Relaxed crystal structures

AlGe3N5 (P63/mmc), relaxed in r2SCAN:
{"group": "P6_3/mmc", "cell": {"a": 3.056, "c": 27.15}, "sites": [["Al", "2b", 0, 0, 0.25], ["Ge", "2a", 0, 0, 0], ["Ge", "4f", "1/3", "2/3", 0.1058], ["N", "2c", "1/3", "2/3", 0.25], ["N", "4f", "1/3", "2/3", 0.0372], ["N", "4f", "1/3", "2/3", 0.6269]]}

AlGe3N5 (P63mc), relaxed in r2SCAN:
{"group": "P6_3mc", "cell": {"a": 3.047, "c": 24.584}, "sites": [["N", "2b", "1/3", "2/3", 0.5], ["Ge", "2b", "1/3", "2/3", 0.0247], ["N", "2b", "1/3", "2/3", 0.0999], ["Ge", "2a", 0, 0, 0.1417], ["N", "2b", "1/3", "2/3", 0.6825], ["Al", "2b", "1/3", "2/3", 0.7563], ["N", "2b", "1/3", "2/3", 0.2853], ["Ge", "2b", "1/3", "2/3", 0.3622], ["N", "2b", "1/3", "2/3", 0.8843]]}

AlGe3N5 (Cc), relaxed in r2SCAN:
{"group": "Cc", "cell": {"a": 17.047, "b": 5.364, "c": 5.131, "beta": 90.98}, "sites": [["Ge", "4a", 0, 0.3352, 0], ["Ge", "4a", 0.4038, 0.3236, -0.02], ["Ge", "4a", 0.6443, 0.4944, 0.1852], ["Al", "4a", 0.803, 0.3536, -0.0033], ["N", "4a", 0.992, 0.3488, 0.3615], ["N", "4a", 0.197, 0.1791, 0.4343], ["N", "4a", 0.4047, 0.34, 0.3591], ["N", "4a", 0.5866, 0.3342, 0.4352], ["N", "4a", 0.8215, 0.3363, 0.3509]]}

AlGe3N5 (P21), relaxed in r2SCAN:
{"group": "P2_1", "cell": {"a": 5.392, "b": 5.084, "c": 8.394, "beta": 109.08}, "sites": [["Ge", "2a", 0.3329, 0, -0.0024], ["Ge", "2a", 0.525, 0.0069, 0.3968], ["Ge", "2a", 0.9313, 0.0054, 0.2018], ["Al", "2a", 0.1405, -0.0019, 0.6032], ["N", "2a", 0.337, 0.3585, 0.9661], ["N", "2a", 0.5709, 0.3602, 0.4365], ["N", "2a", 0.7402, 0.425, 0.8055], ["N", "2a", 0.8781, 0.3596, 0.1995], ["N", "2a", 0.1372, 0.3771, 0.597]]}

AlGe3N5 (Cm), relaxed in r2SCAN:
{"group": "Cm", "cell": {"a": 42.712, "b": 3.076, "c": 8.216, "beta": 94.54}, "sites": [["Al", "2a", 0.0264, 0, 0.1929], ["Al", "2a", 0.0719, 0.5, 0.9859], ["Al", "2a", 0.0861, 0.5, 0.3449], ["Al", "2a", 0.1323, 0, 0.14], ["Al", "2a", 0.1354, 0.5, 0.8283], ["Ge", "2a", 0.0128, 0, 0.8065], ["Ge", "2a", 0.9905, 0.5, 0.4694], ["Ge", "2a", 0.0775, 0, 0.6582], ["Ge", "2a", 0.144, 0, 0.5133], ["Ge", "2a", 0.2003, 0.5, 0.6982], ["Ge", "2a", 0.1923, 0.5, 0.083], ["Ge", "2a", 0.2662, 0, 0.6932], ["Ge", "2a", 0.2593, 0, 0.0814], ["Ge", "2a", 0.2943, 0.5, 0.393], ["Ge", "2a", 0.356, 0.5, 0.2325], ["Ge", "2a", 0.3632, 0.5, 0.6207], ["Ge", "2a", 0.328, 0, 0.9058], ["Ge", "2a", 0.43, 0, 0.6808], ["Ge", "2a", 0.4215, 0, 0.2949], ["Ge", "2a", 0.4569, 0.5, 0.0146], ["N", "2a", -0.0005, 0, 0.0072], ["N", "2a", 0.0041, 0, 0.3754], ["N", "2a", 0.0047, 0.5, 0.6903], ["N", "2a", 0.0591, 0, 0.8587], ["N", "2a", 0.0534, 0.5, 0.1826], ["N", "2a", 0.07, 0.5, 0.5454], ["N", "2a", 0.116, 0.5, 0.0268], ["N", "2a", 0.1128, 0, 0.3406], ["N", "2a", 0.1215, 0, 0.7095], ["N", "2a", 0.1757, 0, 0.1697], ["N", "2a", 0.1674, 0.5, 0.526], ["N", "2a", 0.177, 0.5, 0.8691], ["N", "2a", 0.2231, 0, 0.6834], ["N", "2a", 0.2354, 0.5, 0.0754], ["N", "2a", 0.2843, 0, 0.9064], ["N", "2a", 0.2821, 0, 0.2815], ["N", "2a", 0.2772, 0.5, 0.59], ["N", "2a", 0.3374, 0.5, 0.4283], ["N", "2a", 0.3404, 0.5, 0.8042], ["N", "2a", 0.3457, 0, 0.1166], ["N", "2a", 0.3869, 0, 0.6293], ["N", "2a", 0.4476, 0, 0.4825], ["N", "2a", 0.4448, 0, 0.1153], ["N", "2a", 0.4406, 0.5, 0.7971], ["N", "2a", 0.3982, 0.5, 0.2853]]}

AlGe3N5 (Pmn21), relaxed in r2SCAN:
{"group": "Pmn2_1", "cell": {"a": 6.22, "b": 26.977, "c": 5.056}, "sites": [["Al", "2a", 0, 0.0329, 0], ["Al", "2a", 0, 0.9665, 0.5012], ["Al", "4b", 0.2493, 0.0672, 0.4938], ["Ge", "4b", 0.2503, 0.1338, 0.0023], ["Ge", "2a", 0, 0.8349, -0.0102], ["Ge", "2a", 0, 0.233, -0.0194], ["Ge", "4b", 0.252, 0.2665, 0.4833], ["Ge", "4b", 0.2482, 0.332, -0.0162], ["Ge", "2a", 0, 0.6343, -0.0194], ["Ge", "2a", 0, 0.4336, -0.0191], ["Ge", "4b", 0.2516, 0.4672, 0.4838], ["N", "2a", 0, 0.0328, 0.3763], ["N", "2a", 0, 0.9679, 0.8783], ["N", "4b", 0.2462, 0.0668, 0.8756], ["N", "4b", 0.268, 0.1306, 0.3613], ["N", "2a", 0, 0.1663, 0.8952], ["N", "2a", 0, 0.8414, 0.3548], ["N", "2a", 0, 0.2415, 0.3422], ["N", "2a", 0, 0.769, 0.8976], ["N", "4b", 0.228, 0.2685, 0.8474], ["N", "4b", 0.2715, 0.3301, 0.3475], ["N", "2a", 0, 0.3678, 0.894], ["N", "2a", 0, 0.6429, 0.3426], ["N", "2a", 0, 0.442, 0.3429], ["N", "2a", 0, 0.5685, 0.8945], ["N", "4b", 0.2282, 0.4693, 0.8476]]}

Ge3N4 (Pmn21), relaxed in r2SCAN:
{"group": "Pmn2_1", "cell": {"a": 6.225, "b": 5.41, "c": 5.073}, "sites": [["Ge", "2a", 0, 0.1697, 0], ["Ge", "4b", 0.2514, 0.3368, 0.5028], ["N", "2a", 0, 0.2117, 0.3612], ["N", "2a", 0, 0.8411, 0.9143], ["N", "4b", 0.2279, 0.347, 0.8658]]}

AlGe3N5 (Pna21), relaxed in r2SCAN:
{"group": "Pna2_1", "cell": {"a": 5.46, "b": 15.802, "c": 5.06}, "sites": [["Ge", "4a", 0.3386, 0.0034, 0], ["Ge", "4a", 0.1573, 0.9002, 0.5004], ["Ge", "4a", 0.3112, 0.8012, -0.0065], ["Al", "4a", 0.6562, 0.8012, 0.5041], ["N", "4a", 0.8321, 0.8987, 0.4239], ["N", "4a", 0.3508, 0.9829, 0.3589], ["N", "4a", 0.2197, 0.9053, 0.8577], ["N", "4a", 0.6085, 0.7778, 0.8573], ["N", "4a", 0.317, 0.7987, 0.368]]}

AlGe3N5 (C2/m), relaxed in r2SCAN:
{"group": "C2/m", "cell": {"a": 52.478, "b": 3.08, "c": 8.031, "beta": 96.03}, "sites": [["Al", "4i", 0.0165, 0, 0.2671], ["Al", "4i", 0.034, 0.5, 0.5937], ["Al", "4i", 0.0761, 0, 0.819], ["Ge", "4i", 0.0295, 0.5, 0.9327], ["Ge", "4i", 0.0784, 0, 0.4307], ["Ge", "4i", 0.1035, 0.5, 0.1305], ["Ge", "4i", 0.1528, 0.5, 0.3984], ["Ge", "4i", 0.1593, 0.5, 0.0121], ["Ge", "4i", 0.1287, 0, 0.6968], ["Ge", "4i", 0.2137, 0, 0.014], ["Ge", "4i", 0.2067, 0, 0.4003], ["Ge", "4i", 0.2375, 0.5, 0.7119], ["N", "4i", 0.0045, 0.5, 0.725], ["N", "4i", 0.0283, 0, 0.0563], ["N", "4i", 0.0405, 0, 0.4654], ["N", "4i", 0.0554, 0.5, 0.7965], ["N", "4i", 0.0941, 0, 0.6403], ["N", "4i", 0.0943, 0, 0.0206], ["N", "4i", 0.0843, 0.5, 0.3155], ["N", "4i", 0.1384, 0.5, 0.1823], ["N", "4i", 0.1382, 0.5, 0.8129], ["N", "4i", 0.1436, 0, 0.5003], ["N", "4i", 0.1787, 0, 0.0214], ["N", "4i", 0.2277, 0, 0.2328], ["N", "4i", 0.2278, 0, 0.5981], ["N", "4i", 0.2228, 0.5, 0.9104], ["N", "4i", 0.1876, 0.5, 0.3922]]}

AlGe3N5 (Cmc21), relaxed in r2SCAN:
{"group": "Cmc2_1", "cell": {"a": 3.07, "b": 10.188, "c": 13.811}, "sites": [["Al", "4a", 0, 0.397, 0.926], ["Ge", "4a", 0, 0.9405, 0.129], ["Ge", "4a", 0, 0.662, 0.0266], ["Ge", "4a", 0, 0.6886, 0.8097], ["N", "4a", 0, 0.8461, 0.0067], ["N", "4a", 0, 0.1154, 0.0953], ["N", "4a", 0, 0.5732, 0.912], ["N", "4a", 0, 0.2875, 0.8209], ["N", "4a", 0, 0.4013, 0.1936]]}

AlGe3N5 (C2/m), relaxed in r2SCAN:
{"group": "C2/m", "cell": {"a": 18.918, "b": 3.095, "c": 8.085, "beta": 103.75}, "sites": [["Al", "4i", 0.0206, 0.5, 0.179], ["Ge", "4i", 0.1297, 0, 0.0067], ["Ge", "4i", 0.1448, 0, 0.3994], ["Ge", "4i", 0.2111, 0.5, 0.7534], ["N", "4i", 0.071, 0.5, 0.9803], ["N", "4i", 0.0493, 0, 0.2865], ["N", "4i", 0.1903, 0, 0.2185], ["N", "4i", 0.1825, 0, 0.845], ["N", "4i", 0.1706, 0.5, 0.5244]]}

AlGe3N5 (P63/m), relaxed in r2SCAN:
{"group": "P6_3/m", "cell": {"a": 15.422, "c": 3.091}, "sites": [["Al", "6h", 0.1859, 0.565, 0.75], ["Ge", "6h", 0.262, 0.4409, 0.25], ["Ge", "6h", 0.0354, 0.3799, 0.25], ["Ge", "6h", 0.0998, 0.2105, 0.25], ["N", "6h", 0.2929, 0.5263, 0.75], ["N", "6h", 0.1201, 0.514, 0.25], ["N", "6h", 0.1317, 0.3415, 0.25], ["N", "6h", 0.3325, 0.3739, 0.25], ["N", "6h", 0.9625, 0.1419, 0.25]]}

AlGe3N5 (C2/m), relaxed in r2SCAN:
{"group": "C2/m", "cell": {"a": 18.918, "b": 3.07, "c": 8.261, "beta": 104.95}, "sites": [["Ge", "4i", 0.0234, 0.5, 0.1711], ["Al", "4i", 0.1315, 0, -0.0004], ["Ge", "4i", 0.1544, 0, 0.3953], ["Ge", "4i", 0.2096, 0.5, 0.7518], ["N", "4i", 0.0686, 0.5, 0.9814], ["N", "4i", 0.0508, 0, 0.291], ["N", "4i", 0.1908, 0, 0.2127], ["N", "4i", 0.1775, 0, 0.8322], ["N", "4i", 0.173, 0.5, 0.5192]]}

AlGe3N5 (P21), relaxed in r2SCAN:
{"group": "P2_1", "cell": {"a": 5.955, "b": 5.301, "c": 14.056, "beta": 98.44}, "sites": [["Al", "2a", 0.0951, 0, 0.4587], ["Al", "2a", 0.4044, 0.3498, 0.5411], ["Ge", "2a", 0.0895, 0.5046, 0.3411], ["Ge", "2a", 0.1115, 0.4265, 0.9589], ["Ge", "2a", 0.2135, 1.0006, 0.2431], ["Ge", "2a", 0.2862, 0.3494, 0.7569], ["Ge", "2a", 0.3886, 0.9169, 0.0411], ["Ge", "2a", 0.4103, 0.845, 0.6587], ["N", "2a", 0.0675, 0.4549, 0.827], ["N", "2a", 0.0983, 0.3558, 0.4616], ["N", "2a", 0.1216, 0.7617, 0.9985], ["N", "2a", 0.2098, 0.0212, 0.7212], ["N", "2a", 0.2023, 0.8282, 0.3571], ["N", "2a", 0.2973, 0.5215, 0.6427], ["N", "2a", 0.2905, 0.3286, 0.2789], ["N", "2a", 0.3741, 0.2562, 0.0013], ["N", "2a", 0.4015, 0.9941, 0.5382], ["N", "2a", 0.4333, 0.8949, 0.173]]}

AlGe3N5 (P21), relaxed in HSE06:
{"group": "P2_1", "cell": {"a": 5.952, "b": 5.297, "c": 14.066, "beta": 98.37}, "sites": [["Al", "2a", 0.0971, 0, 0.459], ["Al", "2a", 0.4025, 0.3516, 0.5409], ["Ge", "2a", 0.0882, 0.5051, 0.3416], ["Ge", "2a", 0.111, 0.4197, 0.9582], ["Ge", "2a", 0.2136, 0.001, 0.2435], ["Ge", "2a", 0.286, 0.3507, 0.7564], ["Ge", "2a", 0.3888, 0.9104, 0.0417], ["Ge", "2a", 0.4117, 0.8463, 0.6583], ["N", "2a", 0.0671, 0.4548, 0.8267], ["N", "2a", 0.0972, 0.356, 0.4618], ["N", "2a", 0.1226, 0.752, 1.001], ["N", "2a", 0.2108, 0.0232, 0.7199], ["N", "2a", 0.2, 0.8284, 0.3568], ["N", "2a", 0.2996, 0.5231, 0.643], ["N", "2a", 0.2893, 0.3283, 0.2802], ["N", "2a", 0.3731, 0.2473, -0.001], ["N", "2a", 0.4026, 0.9956, 0.5381], ["N", "2a", 0.4339, 0.8973, 0.1735]]}

AlGe3N5 (C2/m), relaxed in HSE06:
{"group": "C2/m", "cell": {"a": 52.439, "b": 3.078, "c": 8.019, "beta": 96.01}, "sites": [["Al", "4i", 0.0165, 0, 0.2665], ["Al", "4i", 0.034, 0.5, 0.5932], ["Al", "4i", 0.0761, 0, 0.8188], ["Ge", "4i", 0.0294, 0.5, 0.932], ["Ge", "4i", 0.0784, 0, 0.4305], ["Ge", "4i", 0.1035, 0.5, 0.1305], ["Ge", "4i", 0.1529, 0.5, 0.3986], ["Ge", "4i", 0.1593, 0.5, 0.0121], ["Ge", "4i", 0.1287, 0, 0.6969], ["Ge", "4i", 0.2137, 0, 0.0141], ["Ge", "4i", 0.2067, 0, 0.4005], ["Ge", "4i", 0.2375, 0.5, 0.7122], ["N", "4i", 0.0045, 0.5, 0.7252], ["N", "4i", 0.0282, 0, 0.0551], ["N", "4i", 0.0405, 0, 0.4646], ["N", "4i", 0.0553, 0.5, 0.7964], ["N", "4i", 0.0942, 0, 0.6401], ["N", "4i", 0.0943, 0, 0.0208], ["N", "4i", 0.0844, 0.5, 0.3161], ["N", "4i", 0.1384, 0.5, 0.1825], ["N", "4i", 0.1383, 0.5, 0.8128], ["N", "4i", 0.1438, 0, 0.5006], ["N", "4i", 0.1786, 0, 0.0211], ["N", "4i", 0.2277, 0, 0.2328], ["N", "4i", 0.2278, 0, 0.5985], ["N", "4i", 0.2227, 0.5, 0.9104], ["N", "4i", 0.1877, 0.5, 0.3924]]}
